Relaxed structures: P4/mmm MnPt(001) on F-43m ZnSe(100)

2 cells of MnPt(001) on 2 of ZnSe(100), with [100] along [001]; the film is strained by −0.1% and −0.1% in the plane and +0.1% along its normal. The learned potential PET-MAD placed the film on the substrate, for up to three pairs of terminations. DFT then relaxed up to 6 Å on each side of the interface, with the rest of the substrate held and the rest of the film rigid, and the same atoms of each slab alone.

The interface (16 Mn, 16 Pt, 14 Se and 14 Zn atoms), relaxed in r2SCAN+rVV10:
60
Lattice="3.9914 3.9914 0 -3.9914 3.9914 0 0 0 44.8" pbc="T T F"
Zn 1.99 2.002 6.714
Se -0.246 1.996 6.837
Se 0.238 5.988 6.833
Zn -0.005 3.993 8.3
Zn 3.988 3.991 8.3
Se -2 4.002 9.729
Se 1.991 3.98 9.728
Zn -1.996 1.996 11.14
Zn 1.996 1.996 11.14
Se 0 1.996 12.552
Se 0 5.987 12.552
Zn 0 0 13.963
Zn 0 3.991 13.963
Se -1.996 3.991 15.374
Se 1.996 3.991 15.374
Zn -1.996 1.996 16.785
Zn 1.996 1.996 16.785
Se 0 1.996 18.196
Se 0 5.987 18.196
Zn 0 0 19.616
Zn 0 3.991 19.616
Se 1.996 3.767 21.017
Se -1.996 4.216 21.017
Zn -1.994 1.996 21.797
Se -0.174 1.996 23.591
Zn 1.99 3.673 23.637
Zn -2.001 4.31 23.636
Se 0.176 5.987 23.591
Mn -0.008 3.992 25.595
Mn 3.985 3.989 25.594
Mn 1.991 5.986 25.565
Mn 1.987 1.995 25.75
Pt -0.025 1.995 27.439
Pt -2.003 3.97 27.423
Pt 1.988 4.011 27.422
Pt 0.011 5.986 27.439
Mn 1.989 1.995 29.267
Mn -0.007 3.99 29.278
Mn 3.984 3.99 29.279
Mn 1.988 5.986 29.295
Pt -0.007 1.995 31.088
Pt -2.003 3.99 31.088
Pt 1.989 3.99 31.088
Pt -0.007 5.986 31.088
Mn 1.989 1.995 32.914
Mn -0.007 3.99 32.914
Mn 3.984 3.99 32.914
Mn 1.989 5.986 32.914
Pt -0.007 1.995 34.741
Pt -2.003 3.99 34.741
Pt 1.989 3.99 34.741
Pt -0.007 5.986 34.741
Mn 1.989 1.995 36.568
Mn -0.007 3.99 36.568
Mn 3.984 3.99 36.568
Mn 1.989 5.986 36.568
Pt -0.007 1.995 38.394
Pt -2.003 3.99 38.394
Pt 1.989 3.99 38.394
Pt -0.007 5.986 38.394

The slab of F-43m ZnSe(100) alone (14 Se and 14 Zn atoms), relaxed in r2SCAN+rVV10:
28
Lattice="3.9914 3.9914 0 -3.9914 3.9914 0 0 0 30.72" pbc="T T F"
Zn 1.99 2.002 6.704
Se -0.246 1.996 6.827
Se 0.238 5.988 6.823
Zn -0.005 3.993 8.29
Zn 3.988 3.991 8.289
Se -2 4.002 9.719
Se 1.991 3.98 9.718
Zn -1.996 1.996 11.13
Zn 1.996 1.996 11.13
Se 0 1.996 12.541
Se 0 5.987 12.541
Zn 0 0 13.953
Zn 0 3.991 13.953
Se -1.996 3.991 15.364
Se 1.996 3.991 15.364
Zn -1.996 1.996 16.775
Zn 1.996 1.996 16.775
Se 0 1.996 18.186
Se 0 5.987 18.186
Zn -3.984 3.993 19.604
Zn 0.005 3.992 19.583
Se -1.977 3.987 21.001
Se 1.984 3.989 21
Zn -1.991 1.991 22.433
Zn -1.991 5.985 22.43
Se 0.006 1.754 23.894
Se 0.003 6.228 23.892
Zn 0 3.991 24.016

The strained slab of P4/mmm MnPt(001) alone (16 Mn and 16 Pt atoms), relaxed in r2SCAN+rVV10:
32
Lattice="3.9914 3.9914 0 -3.9914 3.9914 0 0 0 25.92" pbc="T T F"
Mn 1.991 1.995 6.602
Mn -0.005 3.99 6.602
Mn 3.986 3.99 6.602
Mn 1.991 5.986 6.602
Pt -0.005 1.995 8.372
Pt -2.001 3.99 8.372
Pt 1.99 3.99 8.372
Pt -0.005 5.986 8.372
Mn 1.991 1.995 10.231
Mn -0.005 3.99 10.231
Mn 3.986 3.99 10.231
Mn 1.991 5.986 10.231
Pt -0.005 1.995 12.047
Pt -2.001 3.991 12.047
Pt 1.99 3.99 12.047
Pt -0.005 5.986 12.047
Mn 1.99 1.995 13.873
Mn -0.005 3.99 13.873
Mn 3.986 3.991 13.873
Mn 1.991 5.986 13.873
Pt -0.005 1.995 15.7
Pt -2.001 3.991 15.7
Pt 1.99 3.99 15.7
Pt -0.005 5.986 15.7
Mn 1.99 1.995 17.527
Mn -0.005 3.99 17.527
Mn 3.986 3.991 17.527
Mn 1.991 5.986 17.527
Pt -0.005 1.995 19.353
Pt -2.001 3.991 19.353
Pt 1.99 3.99 19.353
Pt -0.005 5.986 19.353

The interface (16 Mn, 16 Pt, 14 Se and 14 Zn atoms), relaxed in r2SCAN+rVV10:
60
Lattice="3.9914 3.9914 0 -3.9914 3.9914 0 0 0 48" pbc="T T F"
Se -0.01 1.993 7.136
Zn -0.003 0.492 8.862
Zn 0 3.499 8.859
Se -1.997 3.993 10.18
Se 1.991 3.994 10.183
Zn -1.974 5.989 11.61
Zn 1.976 5.99 11.611
Se 0 1.996 13.016
Se 0 5.987 13.016
Zn 0 0 14.427
Zn 0 3.991 14.427
Se -1.996 3.991 15.839
Se 1.996 3.991 15.839
Zn -1.996 1.996 17.25
Zn 1.996 1.996 17.25
Se 0 1.996 18.661
Se 0 5.987 18.661
Zn 0 0 20.072
Zn 0 3.991 20.072
Se -1.996 4.044 21.444
Se 1.996 3.985 21.517
Zn -1.996 2.08 22.826
Zn -1.995 5.947 22.96
Se -0.067 2.012 24.311
Se 0.067 6.003 24.312
Zn 0.671 3.966 25.68
Zn 3.32 3.966 25.68
Se -1.996 4.628 26.634
Mn 1.996 3.01 27.974
Mn 0.047 0.865 28.272
Mn -1.995 2.798 28.309
Mn -0.046 4.856 28.272
Pt 0.041 2.855 29.995
Pt 1.997 4.835 29.994
Pt -0.039 6.846 29.996
Pt -1.995 4.861 30.116
Mn -1.995 2.857 31.849
Mn -0.013 0.868 31.873
Mn 1.997 2.873 31.887
Mn 0.015 4.859 31.873
Pt 0.001 2.871 33.686
Pt -1.995 4.867 33.686
Pt 1.997 4.867 33.686
Pt 0.001 6.862 33.686
Mn 0.001 0.875 35.513
Mn -1.995 2.871 35.513
Mn 1.997 2.871 35.513
Mn 0.001 4.867 35.513
Pt 0.001 2.871 37.34
Pt -1.995 4.867 37.34
Pt 1.997 4.867 37.34
Pt 0.001 6.862 37.34
Mn 0.001 0.875 39.166
Mn -1.995 2.871 39.166
Mn 1.997 2.871 39.166
Mn 0.001 4.867 39.166
Pt 0.001 2.871 40.993
Pt -1.995 4.867 40.993
Pt 1.997 4.867 40.993
Pt 0.001 6.862 40.993

The slab of F-43m ZnSe(100) alone (14 Se and 14 Zn atoms), relaxed in r2SCAN+rVV10:
28
Lattice="3.9914 3.9914 0 -3.9914 3.9914 0 0 0 33.6" pbc="T T F"
Se -0.01 1.993 6.687
Zn -0.003 0.492 8.412
Zn 0 3.499 8.409
Se -1.997 3.993 9.73
Se 1.991 3.994 9.733
Zn -1.974 5.989 11.16
Zn 1.976 5.99 11.162
Se 0 1.996 12.566
Se 0 5.987 12.566
Zn 0 0 13.978
Zn 0 3.991 13.978
Se -1.996 3.991 15.389
Se 1.996 3.991 15.389
Zn -1.996 1.996 16.8
Zn 1.996 1.996 16.8
Se 0 1.996 18.211
Se 0 5.987 18.211
Zn 0 0 19.622
Zn 0 3.991 19.622
Se -1.995 3.992 21.048
Se 1.995 3.989 21.014
Zn 1.999 2.026 22.437
Zn 2 5.957 22.436
Se 0.003 1.992 23.865
Se 0.004 5.986 23.865
Zn -3.493 3.988 25.187
Zn -0.498 3.987 25.181
Se -1.991 4.001 26.913
